Relaxed point defects in CuAsS (Pnma)

Each is one defect in a periodic cell, named by the atoms that it adds and removes. Nearby atoms may have rearranged, and its site needn't be the most stable one. Unless it was free, the lattice is the bulk crystal's, which may come from another functional.

One interstitial As atom (As25Cu24S24, charge -2, atomic moments summing to 0.6 μB), loosely relaxed in r2SCAN:
73
Lattice="0 0 -10.8187 0 -11.3097 0 -11.3402 0 0" pbc="T T T"
Cu -9.211 -6.59 -10.647
Cu -9.373 -2.836 -10.475
Cu -9.371 -10.375 -10.422
As -5.132 -6.544 -10.225
As -7.001 -7.95 -10.126
As -5.626 -10.236 -9.969
As -5.494 -2.773 -10.038
S -1.891 -2.84 -9.867
S -1.953 -10.402 -9.792
S -1.895 -6.61 -9.808
S -7.571 -2.931 -9.099
As -11.055 -6.642 -9.008
S -7.66 -10.641 -8.93
As -11.205 -10.406 -8.911
As -11.165 -2.866 -8.931
Cu -3.818 -10.415 -8.485
S -8.287 -6.547 -8.513
Cu -3.708 -2.805 -8.502
Cu -3.572 -6.603 -8.313
Cu -7.767 -8.653 -7.721
Cu -7.642 -1.179 -7.656
Cu -7.703 -4.6 -7.589
As -0.131 -8.513 -7.298
As -0.119 -4.775 -7.333
As -0.126 -1.003 -7.293
S -3.782 -8.518 -7.159
S -3.766 -4.674 -7.18
S -3.75 -0.961 -7.152
As -5.86 -8.527 -6.256
S -9.435 -1.007 -6.287
S -9.511 -8.632 -6.193
S -9.526 -4.653 -6.182
As -5.825 -4.679 -6.221
As -5.809 -1.008 -6.211
Cu -1.971 -8.485 -5.78
Cu -1.951 -4.706 -5.819
Cu -1.944 -0.992 -5.802
Cu -9.421 -6.646 -5.083
Cu -9.383 -10.493 -4.924
Cu -9.396 -2.792 -4.909
As -5.529 -10.402 -4.613
S -1.878 -10.414 -4.553
As -5.526 -6.6 -4.64
As -5.498 -2.837 -4.556
S -1.897 -6.574 -4.528
S -1.892 -2.839 -4.487
S -7.616 -6.548 -3.732
S -7.554 -10.394 -3.594
S -7.556 -2.807 -3.599
As -11.231 -10.42 -3.48
As -11.215 -6.641 -3.516
As -11.222 -2.838 -3.45
Cu -3.679 -10.466 -3.167
Cu -3.667 -6.559 -3.062
Cu -3.675 -2.754 -3.078
Cu -7.614 -8.451 -2.444
Cu -7.563 -4.714 -2.35
Cu -7.621 -0.953 -2.265
S -3.414 -8.616 -1.911
As -0.187 -8.544 -1.856
As -0.139 -4.763 -1.855
S -3.66 -4.618 -1.8
As -0.209 -0.966 -1.825
S -3.795 -0.922 -1.723
As -5.436 -7.665 -1.568
S -9.418 -8.549 -1.022
S -9.38 -4.694 -0.993
S -9.464 -0.956 -0.931
As -5.74 -4.655 -0.829
As -5.847 -0.848 -0.714
Cu -1.942 -4.759 -0.321
Cu -2.019 -0.941 -0.308
Cu -1.934 -8.513 -0.22

One interstitial S atom (As24Cu24S25, charge -2), loosely relaxed in r2SCAN:
73
Lattice="0 0 -10.8187 0 -11.3097 0 -11.3402 0 0" pbc="T T T"
Cu -8.79 -10.347 -10.777
Cu -9.321 -6.638 -10.461
Cu -2.811 -8.691 -10.43
Cu -9.323 -2.801 -10.444
As -5.461 -6.714 -10.112
As -5.47 -2.705 -10.012
S -1.882 -6.667 -9.885
S -1.862 -2.851 -9.896
S -1.826 -10.536 -9.713
S -5.172 -9.536 -9.361
S -7.521 -6.656 -9.082
As -10.752 -10.383 -8.981
As -11.151 -6.669 -8.955
S -7.532 -2.771 -9.036
As -11.148 -2.815 -8.945
S -8.384 -10.396 -8.521
Cu -3.643 -6.63 -8.473
Cu -3.647 -2.786 -8.497
Cu -3.431 -10.346 -8.178
Cu -7.583 -4.73 -7.852
Cu -7.69 -8.435 -7.654
Cu -7.691 -0.999 -7.593
As -0.128 -4.742 -7.383
As -0.071 -8.546 -7.304
S -3.723 -4.699 -7.251
As -0.076 -0.9 -7.329
S -3.704 -0.975 -7.12
S -3.657 -8.374 -6.995
S -9.412 -4.718 -6.461
As -5.774 -4.711 -6.288
As -5.79 -8.455 -6.206
S -9.472 -8.383 -6.186
S -9.498 -1.06 -6.174
As -5.779 -0.941 -6.223
Cu -1.929 -4.72 -5.844
Cu -1.885 -0.96 -5.773
Cu -1.831 -8.45 -5.687
Cu -9.355 -10.369 -5.06
Cu -9.435 -6.457 -5.025
Cu -9.406 -2.979 -5.024
As -5.456 -10.358 -4.597
As -5.5 -6.554 -4.603
As -5.488 -2.862 -4.626
S -1.796 -10.377 -4.495
S -1.859 -6.536 -4.465
S -1.84 -2.855 -4.51
S -7.539 -10.422 -3.687
S -7.603 -6.409 -3.739
S -7.571 -2.939 -3.734
As -11.124 -10.345 -3.48
As -11.178 -6.577 -3.462
As -11.163 -2.873 -3.476
Cu -3.597 -10.356 -3.1
Cu -3.643 -2.872 -3.132
Cu -3.662 -6.553 -3.044
Cu -7.884 -8.399 -2.79
Cu -7.624 -1.073 -2.511
Cu -7.594 -4.665 -2.245
S -3.608 -0.964 -1.868
As -0.109 -0.943 -1.855
S -3.517 -8.492 -1.765
As -0.161 -8.48 -1.814
As -0.152 -4.727 -1.813
S -3.741 -4.683 -1.732
As -5.706 -8.1 -1.482
S -9.361 -8.44 -1.071
As -5.726 -1.034 -1.083
S -9.333 -0.996 -1.024
S -9.412 -4.719 -0.897
As -5.795 -4.647 -0.724
Cu -1.966 -4.764 -0.317
Cu -1.925 -0.93 -0.342
As -6.411 -10.138 -0.192

Cu in place of one As atom (As23Cu25S24, charge -2), loosely relaxed in r2SCAN:
72
Lattice="0 0 -10.8187 0 -11.3097 0 -11.3402 0 0" pbc="T T T"
Cu -9.107 -10.378 -10.754
Cu -9.397 -6.56 -10.395
Cu -9.396 -2.873 -10.408
S -2.032 -10.371 -10.095
As -5.507 -6.601 -9.985
As -5.503 -2.818 -9.981
As -5.543 -10.36 -9.923
S -1.885 -6.592 -9.877
S -1.88 -2.811 -9.88
S -7.662 -10.388 -9.061
S -7.579 -6.628 -9.045
S -7.58 -2.846 -9.048
As -11.182 -6.613 -8.855
As -11.177 -2.807 -8.864
Cu -0.333 -10.347 -8.732
Cu -3.625 -10.345 -8.485
Cu -3.677 -6.614 -8.47
Cu -3.663 -2.796 -8.469
Cu -7.661 -4.732 -7.756
Cu -7.648 -8.511 -7.732
Cu -7.643 -0.951 -7.744
As -0.084 -8.532 -7.365
As -0.065 -0.87 -7.391
As -0.158 -4.707 -7.315
S -3.757 -4.698 -7.186
S -3.694 -0.916 -7.159
S -3.685 -8.473 -7.142
S -9.391 -8.46 -6.287
As -5.784 -8.51 -6.26
S -9.438 -4.725 -6.335
S -9.381 -0.977 -6.295
As -5.785 -0.951 -6.264
As -5.83 -4.736 -6.249
Cu -1.845 -8.439 -5.794
Cu -1.961 -4.694 -5.793
Cu -1.842 -0.988 -5.831
Cu -9.356 -10.372 -5.052
Cu -9.36 -6.59 -5.009
Cu -9.364 -2.849 -5.021
As -5.505 -10.39 -4.605
As -5.511 -6.62 -4.614
As -5.521 -2.855 -4.622
S -1.899 -10.366 -4.5
S -1.905 -6.564 -4.463
S -1.917 -2.825 -4.46
S -7.562 -10.376 -3.628
S -7.553 -6.604 -3.622
S -7.563 -2.838 -3.626
As -11.198 -10.366 -3.536
As -11.192 -6.58 -3.521
As -11.195 -2.841 -3.532
Cu -3.685 -10.371 -3.07
Cu -3.704 -6.571 -3.075
Cu -3.721 -2.873 -3.081
Cu -7.659 -8.496 -2.322
Cu -7.61 -4.716 -2.336
Cu -7.658 -0.944 -2.323
As -0.195 -8.471 -1.902
As -0.128 -4.715 -1.873
As -0.195 -0.967 -1.912
S -3.814 -8.458 -1.82
S -3.827 -0.977 -1.829
S -3.741 -4.716 -1.743
S -9.477 -8.434 -0.924
S -9.407 -4.724 -0.935
S -9.48 -1.012 -0.932
As -5.831 -8.485 -0.791
As -5.805 -4.705 -0.79
As -5.834 -0.924 -0.788
Cu -2.015 -8.436 -0.402
Cu -2.022 -0.985 -0.43
Cu -1.934 -4.697 -0.344

Cu in place of one As atom (As23Cu25S24, charge -4), loosely relaxed in r2SCAN:
72
Lattice="0 0 -10.8187 0 -11.3097 0 -11.3402 0 0" pbc="T T T"
Cu -9.394 -6.614 -10.389
Cu -9.398 -2.839 -10.395
S -1.473 -10.365 -9.953
As -5.5 -6.643 -9.97
As -5.513 -2.76 -9.974
As -5.452 -10.353 -9.914
S -1.858 -6.608 -9.858
S -1.872 -2.794 -9.852
S -7.573 -6.649 -9.019
S -7.583 -2.802 -9.017
Cu -10.879 -10.371 -8.751
S -8.585 -10.372 -8.815
As -11.163 -6.669 -8.815
As -11.165 -2.761 -8.825
Cu -3.388 -10.345 -8.741
Cu -3.66 -6.635 -8.466
Cu -3.679 -2.759 -8.463
Cu -7.625 -4.722 -7.774
Cu -7.797 -8.541 -7.716
Cu -7.795 -0.89 -7.716
As -0.067 -8.588 -7.287
As -0.125 -4.713 -7.326
As -0.064 -0.84 -7.287
S -3.678 -8.531 -7.209
S -3.749 -4.693 -7.217
S -3.69 -0.85 -7.207
As -5.828 -8.547 -6.335
S -9.401 -4.719 -6.342
As -5.825 -0.901 -6.333
As -5.807 -4.734 -6.244
S -9.448 -8.371 -6.118
S -9.444 -1.059 -6.119
Cu -1.89 -8.438 -5.814
Cu -1.942 -4.695 -5.836
Cu -1.89 -0.987 -5.825
Cu -9.355 -10.368 -5.029
Cu -9.351 -6.489 -4.899
Cu -9.35 -2.943 -4.906
As -5.485 -6.65 -4.651
As -5.502 -10.386 -4.637
As -5.493 -2.816 -4.647
S -1.895 -10.36 -4.502
S -1.913 -6.546 -4.487
S -1.929 -2.85 -4.476
S -7.547 -10.365 -3.635
S -7.499 -6.591 -3.591
S -7.507 -2.834 -3.585
As -11.201 -10.364 -3.523
As -11.216 -6.53 -3.499
As -11.221 -2.881 -3.509
Cu -3.683 -10.373 -3.053
Cu -3.697 -6.595 -3.068
Cu -3.705 -2.843 -3.059
Cu -7.553 -8.498 -2.306
Cu -7.61 -4.712 -2.292
Cu -7.568 -0.913 -2.304
As -0.176 -8.444 -1.915
As -0.187 -0.984 -1.921
S -3.697 -8.462 -1.787
As -0.168 -4.718 -1.825
S -3.719 -0.97 -1.782
S -3.756 -4.716 -1.741
S -9.435 -8.413 -1.015
S -9.451 -1.036 -1.01
S -9.426 -4.732 -0.898
As -5.758 -8.597 -0.727
As -5.808 -4.706 -0.747
As -5.775 -0.799 -0.724
Cu -1.949 -8.528 -0.322
Cu -1.965 -4.697 -0.298
Cu -1.96 -0.885 -0.332
Cu -9.361 -10.374 -0.022

Cu in place of one As atom (As23Cu25S24, charge -1, atomic moments summing to 0.8 μB), loosely relaxed in r2SCAN:
72
Lattice="0 0 -10.8187 0 -11.3097 0 -11.3402 0 0" pbc="T T T"
Cu -9.115 -10.38 -10.733
Cu -9.393 -6.566 -10.405
Cu -9.386 -2.877 -10.424
S -2.023 -10.337 -10.079
As -5.508 -6.6 -9.986
As -5.5 -2.827 -9.985
As -5.551 -10.367 -9.933
S -1.894 -6.592 -9.882
S -1.876 -2.809 -9.872
S -7.66 -10.387 -9.051
S -7.573 -2.842 -9.057
S -7.578 -6.618 -9.046
As -11.188 -6.623 -8.873
As -11.167 -2.808 -8.88
Cu -0.34 -10.375 -8.722
Cu -3.63 -10.337 -8.486
Cu -3.678 -6.603 -8.466
Cu -3.664 -2.799 -8.464
Cu -7.655 -4.724 -7.76
Cu -7.652 -8.502 -7.742
Cu -7.64 -0.961 -7.747
As -0.053 -0.882 -7.356
As -0.101 -8.534 -7.347
As -0.154 -4.707 -7.306
S -3.711 -8.472 -7.151
S -3.759 -4.699 -7.182
S -3.695 -0.915 -7.167
S -9.407 -8.479 -6.308
As -5.797 -8.504 -6.252
S -9.434 -4.728 -6.341
S -9.369 -0.988 -6.289
As -5.781 -0.949 -6.26
As -5.828 -4.718 -6.242
Cu -1.878 -8.449 -5.793
Cu -1.962 -4.687 -5.784
Cu -1.85 -0.985 -5.822
Cu -9.351 -10.376 -5.056
Cu -9.362 -6.601 -5.034
Cu -9.354 -2.861 -5.014
As -5.504 -10.384 -4.6
As -5.517 -6.605 -4.613
As -5.513 -2.839 -4.607
S -1.908 -10.371 -4.504
S -1.904 -6.569 -4.481
S -1.911 -2.824 -4.459
S -7.563 -10.385 -3.633
S -7.566 -6.623 -3.637
S -7.558 -2.851 -3.622
As -11.206 -10.368 -3.54
As -11.194 -6.593 -3.53
As -11.192 -2.84 -3.525
Cu -3.684 -10.363 -3.066
Cu -3.7 -6.559 -3.084
Cu -3.702 -2.842 -3.067
Cu -7.669 -8.506 -2.328
Cu -7.613 -4.74 -2.343
Cu -7.655 -0.953 -2.329
As -0.182 -8.472 -1.906
As -0.13 -4.713 -1.875
As -0.179 -0.952 -1.904
S -3.825 -8.448 -1.824
S -3.736 -4.703 -1.751
S -3.801 -0.952 -1.8
S -9.474 -8.44 -0.916
S -9.409 -4.73 -0.941
S -9.467 -1.01 -0.927
As -5.844 -8.487 -0.794
As -5.801 -4.713 -0.802
As -5.832 -0.94 -0.793
Cu -2.023 -8.424 -0.425
Cu -2.007 -0.972 -0.389
Cu -1.94 -4.695 -0.341

Cu in place of one As atom (As23Cu25S24, charge -3, atomic moments summing to 0.8 μB), relaxed in r2SCAN:
72
Lattice="0 0 -10.8187 0 -11.3097 0 -11.3402 0 0" pbc="T T T"
Cu -9.37 -6.599 -10.392
Cu -9.385 -2.862 -10.401
As -5.495 -6.656 -9.98
As -5.509 -2.762 -9.979
As -5.558 -10.358 -9.894
S -1.554 -10.366 -9.906
S -1.85 -6.6 -9.851
S -1.864 -2.802 -9.85
S -7.559 -6.648 -9.015
S -7.575 -2.799 -9.019
Cu -10.922 -10.361 -8.775
S -8.64 -10.368 -8.759
As -11.146 -6.642 -8.832
As -11.154 -2.798 -8.841
Cu -3.49 -10.343 -8.736
Cu -3.657 -6.636 -8.471
Cu -3.671 -2.779 -8.469
Cu -7.618 -4.719 -7.772
Cu -7.784 -8.538 -7.706
Cu -7.787 -0.892 -7.712
As -0.066 -8.548 -7.301
As -0.131 -4.718 -7.304
As -0.061 -0.882 -7.321
S -3.685 -8.526 -7.205
S -3.742 -4.703 -7.212
S -3.704 -0.871 -7.214
As -5.807 -8.538 -6.33
S -9.399 -4.717 -6.347
As -5.815 -0.896 -6.326
As -5.799 -4.719 -6.24
S -9.454 -8.365 -6.13
S -9.452 -1.061 -6.136
Cu -1.89 -8.443 -5.809
Cu -1.948 -4.699 -5.817
Cu -1.894 -0.976 -5.84
Cu -9.35 -10.368 -5.048
Cu -9.354 -6.485 -4.908
Cu -9.352 -2.94 -4.912
As -5.499 -10.378 -4.623
As -5.493 -6.642 -4.643
As -5.497 -2.796 -4.638
S -1.883 -10.364 -4.503
S -1.902 -6.557 -4.481
S -1.916 -2.839 -4.482
S -7.546 -10.371 -3.637
S -7.507 -6.592 -3.597
S -7.513 -2.84 -3.589
As -11.183 -10.361 -3.532
As -11.206 -6.537 -3.493
As -11.211 -2.868 -3.506
Cu -3.675 -10.368 -3.057
Cu -3.693 -6.6 -3.072
Cu -3.692 -2.829 -3.066
Cu -7.554 -8.498 -2.317
Cu -7.602 -4.718 -2.293
Cu -7.573 -0.919 -2.307
As -0.17 -8.454 -1.898
As -0.183 -0.969 -1.909
S -3.693 -8.461 -1.778
S -3.752 -4.711 -1.753
As -0.173 -4.709 -1.821
S -3.715 -0.959 -1.775
S -9.424 -8.409 -1.005
S -9.447 -1.045 -0.998
S -9.423 -4.735 -0.917
As -5.798 -4.71 -0.75
As -5.753 -8.601 -0.75
As -5.77 -0.811 -0.744
Cu -1.944 -8.527 -0.302
Cu -1.97 -4.698 -0.304
Cu -1.954 -0.89 -0.32
Cu -9.272 -10.377 -0.027

Cu in place of one S atom (As24Cu25S23, charge +1), loosely relaxed in r2SCAN:
72
Lattice="0 0 -10.8187 0 -11.3097 0 -11.3402 0 0" pbc="T T T"
Cu -9.558 -10.368 -10.601
Cu -9.391 -6.57 -10.476
Cu -9.395 -2.862 -10.49
As -5.502 -6.6 -10.015
As -5.497 -2.824 -10.027
As -5.662 -10.369 -9.905
S -1.85 -10.361 -9.916
S -1.902 -6.586 -9.897
S -1.905 -2.825 -9.898
S -7.587 -6.581 -9.091
S -7.587 -2.856 -9.114
As -11.153 -10.368 -8.882
Cu -7.74 -10.397 -8.888
As -11.192 -6.58 -8.942
As -11.191 -2.837 -8.948
Cu -3.678 -10.351 -8.566
Cu -3.689 -6.592 -8.482
Cu -3.691 -2.823 -8.483
Cu -7.636 -4.704 -7.76
Cu -7.637 -8.24 -7.631
Cu -7.639 -1.264 -7.59
As -0.136 -8.462 -7.294
As -0.144 -4.709 -7.291
As -0.144 -0.964 -7.295
S -3.71 -8.487 -7.21
S -3.744 -4.702 -7.188
S -3.722 -0.916 -7.215
S -9.413 -8.512 -6.34
As -5.759 -8.509 -6.255
S -9.418 -4.719 -6.346
S -9.425 -0.919 -6.332
As -5.799 -4.714 -6.237
As -5.751 -0.941 -6.226
Cu -1.961 -8.476 -5.768
Cu -1.97 -4.706 -5.772
Cu -1.97 -0.935 -5.774
Cu -9.374 -10.36 -5.007
Cu -9.354 -6.602 -5.048
Cu -9.349 -2.826 -5.05
As -5.505 -10.371 -4.6
As -5.505 -6.606 -4.617
As -5.498 -2.831 -4.595
S -1.917 -10.356 -4.478
S -1.907 -6.591 -4.475
S -1.908 -2.812 -4.479
S -7.554 -6.618 -3.655
S -7.563 -10.377 -3.648
S -7.558 -2.829 -3.65
As -11.208 -10.37 -3.52
As -11.188 -6.607 -3.536
As -11.189 -2.828 -3.537
Cu -3.7 -6.627 -3.062
Cu -3.697 -10.368 -3.049
Cu -3.679 -2.817 -3.05
Cu -7.62 -8.491 -2.357
Cu -7.622 -4.727 -2.379
Cu -7.62 -0.955 -2.358
As -0.152 -8.484 -1.891
As -0.145 -4.719 -1.91
As -0.151 -0.952 -1.893
S -3.752 -4.719 -1.796
S -3.78 -0.933 -1.753
S -3.779 -8.493 -1.744
S -9.424 -4.719 -0.98
S -9.412 -8.458 -0.948
S -9.415 -0.97 -0.947
As -5.839 -8.52 -0.772
As -5.804 -4.717 -0.836
As -5.836 -0.913 -0.78
Cu -1.978 -8.479 -0.366
Cu -1.968 -4.709 -0.378
Cu -1.979 -0.937 -0.37

Cu in place of one S atom (As24Cu25S23, charge -1), loosely relaxed in r2SCAN:
72
Lattice="0 0 -10.8187 0 -11.3097 0 -11.3402 0 0" pbc="T T T"
Cu -9.398 -2.873 -10.451
Cu -9.378 -6.571 -10.448
As -5.509 -6.618 -9.998
As -5.512 -2.797 -10.005
As -5.882 -10.359 -9.853
S -1.881 -6.606 -9.89
S -1.89 -2.808 -9.904
S -1.952 -10.375 -9.839
S -7.601 -2.805 -9.065
Cu -8.081 -10.357 -8.991
S -7.593 -6.613 -9.049
As -11.176 -6.614 -8.922
As -11.189 -2.823 -8.924
As -10.487 -10.373 -8.827
Cu -3.837 -10.351 -8.66
Cu -3.676 -6.619 -8.484
Cu -3.675 -2.788 -8.493
Cu -7.628 -4.698 -7.762
Cu -7.664 -8.319 -7.6
Cu -7.674 -1.108 -7.598
As -0.007 -8.579 -7.352
As -0.01 -0.856 -7.357
As -0.128 -4.718 -7.296
S -3.72 -8.516 -7.227
S -3.724 -4.698 -7.226
S -3.726 -0.883 -7.23
As -5.754 -8.51 -6.257
S -9.406 -4.721 -6.344
As -5.778 -4.713 -6.261
S -9.406 -8.407 -6.178
S -9.418 -1.037 -6.177
As -5.755 -0.931 -6.245
Cu -1.913 -8.521 -5.853
Cu -1.917 -0.9 -5.855
Cu -1.961 -4.707 -5.791
Cu -9.365 -10.372 -5.024
Cu -9.36 -6.518 -4.951
Cu -9.362 -2.919 -4.945
As -5.482 -10.373 -4.597
As -5.469 -6.597 -4.633
As -5.472 -2.84 -4.625
S -1.912 -10.359 -4.479
S -1.902 -6.618 -4.524
S -1.908 -2.792 -4.525
S -7.543 -10.38 -3.645
S -7.507 -6.59 -3.647
S -7.516 -2.874 -3.639
As -11.213 -10.37 -3.506
As -11.214 -6.593 -3.51
As -11.219 -2.847 -3.512
Cu -3.68 -6.613 -3.063
Cu -3.675 -2.824 -3.059
Cu -3.695 -10.36 -3.022
Cu -7.599 -8.472 -2.39
Cu -7.604 -0.979 -2.399
Cu -7.613 -4.737 -2.338
As -0.215 -8.479 -1.875
As -0.172 -4.725 -1.879
As -0.213 -0.962 -1.881
S -3.748 -4.713 -1.764
S -3.802 -0.947 -1.759
S -3.796 -8.476 -1.742
S -9.42 -8.382 -1.035
S -9.431 -4.724 -0.967
S -9.425 -1.06 -1.036
As -5.871 -8.524 -0.76
As -5.813 -4.713 -0.798
As -5.87 -0.899 -0.771
Cu -2.04 -8.565 -0.3
Cu -1.961 -4.714 -0.341
Cu -2.044 -0.862 -0.329
Cu -9.641 -10.373 -0.158

Cu in place of one S atom (As24Cu25S23, charge -3), relaxed in r2SCAN:
72
Lattice="0 0 -10.8187 0 -11.3097 0 -11.3402 0 0" pbc="T T T"
Cu -9.385 -6.546 -10.468
Cu -9.312 -2.879 -10.439
Cu -7.869 -11.278 -10.188
As -5.414 -2.812 -10.157
As -5.552 -6.642 -10.055
S -1.913 -6.596 -9.908
S -1.838 -2.85 -9.895
S -2.11 -10.318 -9.749
As -6.198 -10.032 -9.194
S -7.599 -6.501 -9.071
S -7.461 -2.818 -9.099
As -11.192 -6.61 -8.969
As -11.306 -10.349 -8.942
As -11.129 -2.826 -8.929
Cu -3.73 -6.641 -8.527
Cu -3.675 -2.841 -8.536
Cu -3.939 -10.347 -8.426
Cu -7.493 -8.504 -7.926
Cu -7.59 -4.658 -7.752
Cu -7.586 -0.993 -7.786
As -0.13 -8.45 -7.271
As -0.122 -4.75 -7.327
As -0.131 -0.97 -7.285
S -3.739 -4.732 -7.234
S -3.722 -0.962 -7.184
S -3.752 -8.443 -7.109
S -9.333 -8.529 -6.469
S -9.4 -4.767 -6.413
S -9.383 -0.927 -6.392
As -5.822 -8.445 -6.181
As -5.774 -4.72 -6.23
As -5.767 -0.923 -6.232
Cu -1.944 -4.775 -5.841
Cu -1.946 -8.462 -5.73
Cu -1.948 -0.979 -5.749
Cu -9.333 -6.651 -5.086
Cu -9.448 -2.876 -5.091
Cu -9.317 -10.334 -5.039
As -5.467 -10.377 -4.565
S -1.847 -2.905 -4.558
As -5.511 -2.836 -4.603
S -1.846 -10.375 -4.471
As -5.475 -6.572 -4.539
S -1.912 -6.585 -4.42
S -7.613 -2.917 -3.759
S -7.527 -10.434 -3.631
S -7.562 -6.662 -3.637
As -11.148 -6.57 -3.544
As -11.164 -2.733 -3.49
As -11.136 -10.345 -3.448
Cu -3.625 -2.966 -3.176
Cu -3.627 -10.425 -3.021
Cu -3.677 -6.705 -2.957
Cu -7.609 -4.74 -2.359
Cu -7.373 -1.101 -2.382
Cu -7.597 -8.531 -2.316
As -0.126 -4.639 -2.024
As -0.182 -8.443 -1.925
S -3.567 -1.093 -1.893
S -3.718 -4.755 -1.762
S -3.879 -8.598 -1.663
As -0.076 -0.401 -1.419
S -9.435 -8.388 -0.997
S -9.432 -4.701 -0.992
S -9.124 -1.026 -0.93
As -5.618 -0.905 -0.851
As -5.805 -4.754 -0.83
As -5.964 -8.692 -0.553
Cu -2.027 -8.521 -0.373
Cu -1.893 -4.717 -0.425
Cu -2.112 -0.893 -0.212
Cu -10.056 -10.316 -0.054

As in place of one Cu atom (As25Cu23S24, charge +2), loosely relaxed in r2SCAN:
72
Lattice="0 0 -10.8187 0 -11.3097 0 -11.3402 0 0" pbc="T T T"
Cu -9.392 -6.458 -10.341
Cu -9.381 -2.965 -10.342
As -5.422 -10.359 -9.976
As -5.514 -6.573 -9.98
As -5.51 -2.85 -9.972
S -1.852 -10.351 -9.89
S -1.913 -6.574 -9.885
S -1.92 -2.828 -9.884
S -7.53 -10.385 -9.087
S -7.566 -6.6 -9.015
S -7.566 -2.855 -9.005
As -11.124 -10.368 -8.949
As -11.228 -6.585 -8.88
As -11.231 -2.838 -8.886
Cu -3.621 -10.347 -8.454
Cu -3.69 -6.595 -8.461
Cu -3.682 -2.828 -8.453
Cu -7.624 -8.521 -7.776
Cu -7.633 -0.928 -7.773
Cu -7.668 -4.731 -7.72
As -0.133 -8.512 -7.29
As -0.173 -4.708 -7.251
As -0.14 -0.913 -7.297
S -3.716 -8.467 -7.167
S -3.787 -4.707 -7.184
S -3.73 -0.927 -7.184
S -9.408 -8.488 -6.342
As -5.787 -8.506 -6.252
S -9.446 -4.72 -6.31
S -9.421 -0.954 -6.345
As -5.792 -0.931 -6.252
As -5.831 -4.718 -6.213
Cu -1.945 -8.48 -5.752
Cu -2.013 -4.693 -5.77
Cu -1.957 -0.923 -5.769
Cu -9.382 -10.373 -5.079
Cu -9.372 -6.611 -5.04
Cu -9.367 -2.82 -5.037
As -5.46 -10.376 -4.624
As -5.51 -6.614 -4.601
As -5.504 -2.818 -4.603
S -1.868 -10.352 -4.462
S -1.927 -6.573 -4.494
S -1.922 -2.81 -4.492
S -7.555 -10.389 -3.699
S -7.565 -6.616 -3.647
S -7.56 -2.838 -3.644
As -11.154 -10.371 -3.492
As -11.222 -6.593 -3.541
As -11.215 -2.84 -3.537
Cu -3.66 -10.348 -3.062
Cu -3.692 -6.588 -3.059
Cu -3.687 -2.824 -3.058
Cu -7.629 -8.503 -2.354
Cu -7.617 -4.731 -2.375
Cu -7.607 -0.97 -2.325
As -0.221 -8.456 -1.914
As -0.144 -4.719 -1.883
As -0.222 -0.981 -1.911
S -3.752 -8.466 -1.779
S -3.762 -4.706 -1.774
S -3.742 -0.934 -1.783
S -9.507 -8.171 -0.988
S -9.403 -4.706 -0.964
S -9.506 -1.232 -0.966
As -5.779 -8.465 -0.782
As -5.814 -4.708 -0.815
As -5.759 -0.951 -0.771
As -8.456 -10.378 -0.742
Cu -1.968 -4.703 -0.37
Cu -1.994 -8.463 -0.336
Cu -1.991 -0.942 -0.329

As in place of one Cu atom (As25Cu23S24, charge -2), loosely relaxed in r2SCAN:
72
Lattice="0 0 -10.8187 0 -11.3097 0 -11.3402 0 0" pbc="T T T"
As -7.72 -10.162 -10.478
Cu -9.387 -6.635 -10.498
Cu -9.369 -2.752 -10.52
As -5.359 -10.428 -10.155
As -5.539 -6.697 -10.029
As -5.503 -2.854 -10.045
S -1.884 -10.352 -9.852
S -1.921 -6.596 -9.895
S -1.905 -2.794 -9.896
S -7.61 -6.619 -9.055
S -7.582 -2.798 -9.088
As -10.948 -10.362 -9.039
As -11.192 -6.621 -8.96
As -11.172 -2.811 -8.967
Cu -3.65 -10.38 -8.465
Cu -3.727 -6.64 -8.507
Cu -3.709 -2.829 -8.513
S -8.344 -10.356 -8.347
Cu -7.629 -4.694 -7.811
Cu -7.715 -1.085 -7.598
Cu -7.757 -8.321 -7.535
As -0.119 -8.54 -7.353
As -0.128 -4.717 -7.358
As -0.103 -0.898 -7.362
S -3.775 -8.498 -7.187
S -3.785 -4.725 -7.243
S -3.762 -0.956 -7.2
S -9.417 -4.702 -6.39
As -5.834 -4.709 -6.265
As -5.831 -8.459 -6.218
S -9.528 -1.053 -6.177
As -5.813 -0.957 -6.227
S -9.569 -8.372 -6.133
Cu -1.965 -4.715 -5.898
Cu -1.954 -8.485 -5.83
Cu -1.943 -0.958 -5.842
Cu -9.394 -10.378 -5.038
Cu -9.408 -6.449 -4.952
Cu -9.388 -2.941 -4.952
As -5.507 -10.367 -4.606
S -1.873 -10.374 -4.564
As -5.51 -6.568 -4.603
S -1.916 -6.562 -4.588
As -5.51 -2.854 -4.608
S -1.895 -2.864 -4.589
S -7.57 -10.4 -3.672
S -7.571 -6.577 -3.642
S -7.561 -2.85 -3.625
As -11.213 -10.373 -3.509
As -11.259 -6.558 -3.52
As -11.235 -2.855 -3.518
Cu -3.656 -2.885 -3.155
Cu -3.634 -10.338 -3.117
Cu -3.668 -6.546 -3.133
Cu -7.657 -8.487 -2.434
Cu -7.652 -4.718 -2.317
Cu -7.585 -0.962 -2.33
S -3.633 -8.422 -1.887
As -0.193 -8.446 -1.908
As -0.201 -4.704 -1.86
S -3.575 -0.985 -1.923
As -0.149 -0.984 -1.897
S -3.766 -4.706 -1.768
S -9.475 -8.451 -1.034
S -9.436 -0.897 -0.996
As -5.769 -8.567 -0.885
S -9.463 -4.707 -0.933
As -5.629 -0.957 -0.932
As -5.83 -4.762 -0.8
Cu -1.977 -8.51 -0.351
Cu -1.935 -0.891 -0.35
Cu -1.999 -4.697 -0.334
